Relaxed structures: Pm-3m HoHg(110) on C2/m Sc2Si2O7(110)

5 cells of HoHg(110) on 4 of Sc2Si2O7(110), with [1-1-1] along [1-12]; the film is strained by +4.5% and +0.3% in the plane and −1.8% along its normal. The learned potential PET-MAD placed the film on the substrate, for up to three pairs of terminations. DFT then relaxed up to 6 Å on each side of the interface, with the rest of the substrate held and the rest of the film rigid, and the same atoms of each slab alone.

The interface (25 Hg, 25 Ho, 112 O, 32 Sc and 32 Si atoms), relaxed in r2SCAN+rVV10:
226
Lattice="3.9645 5.3045 0 -10.7951 10.609 0 0 0 46.08" pbc="T T F"
O -0.397 2.594 7.129
O -5.794 7.899 7.129
O -1.113 7.899 7.129
O -6.511 13.203 7.129
O -2.771 5.593 7.365
O 1.91 5.593 7.365
O -8.168 10.897 7.365
O -3.487 10.897 7.365
Sc -3.654 3.838 7.801
Sc 1.027 3.838 7.801
Sc -9.052 9.142 7.801
Sc -4.371 9.142 7.801
Si -1.297 1.568 8.011
Si -6.694 6.873 8.011
Si -2.013 6.873 8.011
Si -7.411 12.177 8.011
O -2.403 2.558 8.778
O -7.801 7.863 8.778
O -3.12 7.863 8.778
O -8.517 13.167 8.778
O -0.331 1.012 9.212
O -5.728 6.317 9.212
O -1.047 6.317 9.212
O -6.445 11.621 9.212
O 0.387 4.141 9.665
O -5.011 9.445 9.665
O -0.33 9.445 9.665
O -5.727 14.75 9.665
Si -5.184 5.325 10.356
Si -0.503 5.325 10.356
Si -10.581 10.63 10.356
Si -5.9 10.63 10.356
Sc -2.885 2.886 10.795
Sc 1.796 2.886 10.795
Sc -8.283 8.191 10.795
Sc -3.602 8.191 10.795
O -1.765 4.656 11.138
O 2.916 4.656 11.138
O -7.163 9.961 11.138
O -2.482 9.961 11.138
O -4.266 6.282 11.307
O 0.415 6.282 11.307
O -9.664 11.587 11.307
O -4.983 11.587 11.307
O -1.488 2.13 12.288
O 0.66 3.803 12.288
O -6.885 7.435 12.288
O -2.204 7.435 12.288
O -4.738 9.108 12.288
O -0.057 9.108 12.288
O -7.602 12.739 12.288
O -5.454 14.412 12.288
Sc -2.866 5.504 12.719
Sc 1.815 5.504 12.719
Sc -8.264 10.809 12.719
Sc -3.583 10.808 12.719
Si -0.559 3.158 13.152
Si -5.956 8.462 13.152
Si -1.275 8.462 13.152
Si -6.673 13.767 13.152
O -1.488 4.277 13.893
O 3.193 4.277 13.893
O -6.885 9.582 13.893
O -2.204 9.582 13.893
O 0.191 2.305 14.293
O -5.207 7.609 14.293
O -0.526 7.609 14.293
O -5.923 12.914 14.293
O -3.528 5.636 14.693
O 1.153 5.636 14.693
O -8.926 10.941 14.693
O -4.245 10.941 14.693
Si 0.941 1.452 15.434
Si -4.457 6.756 15.434
Si 0.224 6.756 15.434
Si -5.173 12.061 15.434
Sc -2.15 4.41 15.867
Sc 2.531 4.41 15.867
Sc -7.547 9.714 15.867
Sc -2.866 9.714 15.867
O -0.278 0.806 16.297
O -5.675 6.11 16.297
O -0.994 6.11 16.297
O -3.528 7.783 16.298
O 1.153 7.783 16.298
O -6.392 11.415 16.297
O -8.926 13.088 16.298
O -4.245 13.088 16.298
O -0.771 3.63 17.376
O -3.305 5.303 17.377
O 1.376 5.303 17.377
O -6.169 8.935 17.376
O -1.488 8.935 17.376
O -8.702 10.608 17.377
O -4.021 10.608 17.377
O -6.885 14.239 17.376
Sc -1.433 1.7 17.807
Sc -6.831 7.004 17.807
Sc -2.15 7.004 17.807
Sc -7.547 12.308 17.807
Si -4.523 4.657 18.24
Si 0.158 4.657 18.24
Si -9.921 9.962 18.24
Si -5.24 9.962 18.24
O -0.055 0.473 18.981
O -5.452 5.777 18.981
O -0.771 5.777 18.981
O -6.169 11.082 18.981
O -3.774 3.804 19.381
O 0.907 3.804 19.381
O -9.171 9.109 19.381
O -4.49 9.109 19.381
O -2.812 7.136 19.781
O 1.869 7.136 19.781
O -8.209 12.441 19.781
O -3.528 12.441 19.781
Si 1.657 2.951 20.522
Si -3.74 8.256 20.522
Si 0.941 8.256 20.522
Si -4.457 13.56 20.522
Sc -1.433 5.91 20.955
Sc 3.248 5.91 20.955
Sc -6.831 11.214 20.955
Sc -2.15 11.214 20.955
O 0.445 2.297 21.379
O -2.081 3.986 21.367
O 2.588 3.977 21.389
O -4.955 7.621 21.408
O -0.279 7.615 21.387
O -7.49 9.264 21.401
O -2.81 9.273 21.389
O -5.667 12.916 21.4
O -4.768 5.151 22.345
O 2.103 6.848 22.435
O -5.489 10.438 22.382
O -0.023 5.136 22.451
O -2.558 6.796 22.488
O -10.14 10.439 22.462
O -7.967 12.111 22.465
O -3.281 12.072 22.53
Sc -0.665 3.2 22.874
Sc -6.103 8.492 22.923
Sc -1.399 8.508 22.884
Sc -6.819 13.804 22.922
Si -3.818 6.115 23.26
Si 0.916 6.16 23.314
Si -9.178 11.441 23.323
Si -4.569 11.43 23.295
O 0.745 1.98 24.076
O -4.677 7.21 24.106
O -0.011 7.258 24.082
O -5.449 12.549 24.083
O -3.163 4.967 24.194
O 1.767 5.299 24.376
O -3.985 10.349 24.354
O -8.397 10.498 24.38
O -1.194 3.402 24.877
O -2.087 8.613 24.878
O -7.407 13.967 24.947
O -6.757 8.543 24.951
Si -2.316 4.427 25.439
Si -3.098 9.726 25.524
Si 2.514 4.571 25.6
Si -7.694 9.722 25.598
Sc -0.747 7.484 26.038
Sc 0.17 2.309 26.08
Sc -5.364 7.396 26.088
Sc -6.099 12.713 26.106
O -1.678 5.637 26.313
O -2.171 10.818 26.287
O -3.349 3.702 26.448
O 3.494 5.594 26.413
O -6.673 10.712 26.397
O 1.266 4.051 26.516
O -8.901 9.168 26.536
O -4.073 9.091 26.661
Ho -9.982 10.199 28.23
Ho -2.707 4.829 28.31
Ho -2.511 10.011 28.412
Ho -6.015 10.053 28.445
Ho 0.956 4.801 28.567
Hg -7.975 12.787 28.572
Hg -4.163 12.588 28.671
Hg -0.953 2.349 28.813
Hg -4.588 7.148 28.903
Hg -0.742 7.468 28.904
Hg -8.113 10.07 30.784
Hg 3.007 4.82 30.914
Hg -4.603 4.7 30.993
Hg -0.924 4.76 31.038
Hg -4.324 10.103 31.065
Ho -6.138 12.758 31.057
Ho 0.985 2.131 31.15
Ho -6.395 7.45 31.22
Ho -2.649 7.401 31.206
Ho 1.168 7.425 31.212
Hg -0.949 2.144 33.63
Ho -2.711 4.797 33.63
Ho 1.034 4.797 33.63
Hg -4.474 7.449 33.63
Hg -0.729 7.449 33.63
Ho -9.981 10.101 33.63
Ho -6.236 10.101 33.63
Ho -2.492 10.101 33.63
Hg -7.999 12.753 33.63
Hg -4.254 12.753 33.63
Ho 0.931 2.14 36.22
Hg -4.59 4.791 36.223
Hg -0.845 4.791 36.223
Hg 2.9 4.791 36.223
Ho -6.339 7.445 36.22
Ho -2.594 7.445 36.22
Ho 1.15 7.445 36.22
Hg -8.115 10.096 36.223
Hg -4.37 10.096 36.223
Ho -6.12 12.749 36.22
Hg -0.949 2.14 38.802
Ho -2.713 4.791 38.762
Ho 1.032 4.791 38.762
Hg -4.474 7.445 38.802
Hg -0.73 7.445 38.802
Ho -9.983 10.095 38.762
Ho -6.238 10.095 38.762
Ho -2.494 10.095 38.762
Hg -8 12.749 38.802
Hg -4.255 12.749 38.802

The strained slab of Pm-3m HoHg(110) alone (25 Hg and 25 Ho atoms), relaxed in r2SCAN+rVV10:
50
Lattice="3.9645 5.3045 0 -10.7951 10.609 0 0 0 24" pbc="T T F"
Hg -0.952 2.163 7.025
Ho -2.716 4.814 6.996
Ho 1.029 4.814 6.996
Hg -4.477 7.468 7.025
Hg -0.732 7.468 7.025
Ho -9.986 10.119 6.996
Ho -6.241 10.119 6.996
Ho -2.496 10.119 6.996
Hg -8.002 12.772 7.025
Hg -4.257 12.772 7.025
Ho 0.921 2.162 9.496
Hg -4.587 4.814 9.451
Hg -0.843 4.814 9.451
Hg 2.902 4.814 9.451
Ho -6.349 7.466 9.496
Ho -2.604 7.466 9.496
Ho 1.141 7.466 9.496
Hg -8.113 10.118 9.451
Hg -4.368 10.118 9.451
Ho -6.129 12.771 9.496
Hg -0.953 2.164 12
Ho -2.715 4.816 12
Ho 1.029 4.816 12
Hg -4.478 7.468 12
Hg -0.733 7.468 12
Ho -9.985 10.12 12
Ho -6.24 10.12 12
Ho -2.496 10.12 12
Hg -8.003 12.773 12
Hg -4.258 12.773 12
Ho 0.927 2.159 14.589
Hg -4.594 4.81 14.592
Hg -0.849 4.81 14.592
Hg 2.895 4.81 14.592
Ho -6.343 7.464 14.589
Ho -2.599 7.464 14.589
Ho 1.146 7.464 14.589
Hg -8.119 10.115 14.592
Hg -4.375 10.115 14.592
Ho -6.124 12.768 14.589
Ho -2.717 4.81 17.132
Ho 1.028 4.81 17.132
Ho -9.987 10.115 17.132
Ho -6.242 10.115 17.132
Ho -2.498 10.115 17.132
Hg -0.953 2.159 17.172
Hg -4.478 7.464 17.172
Hg -0.734 7.464 17.172
Hg -8.004 12.768 17.172
Hg -4.259 12.768 17.172
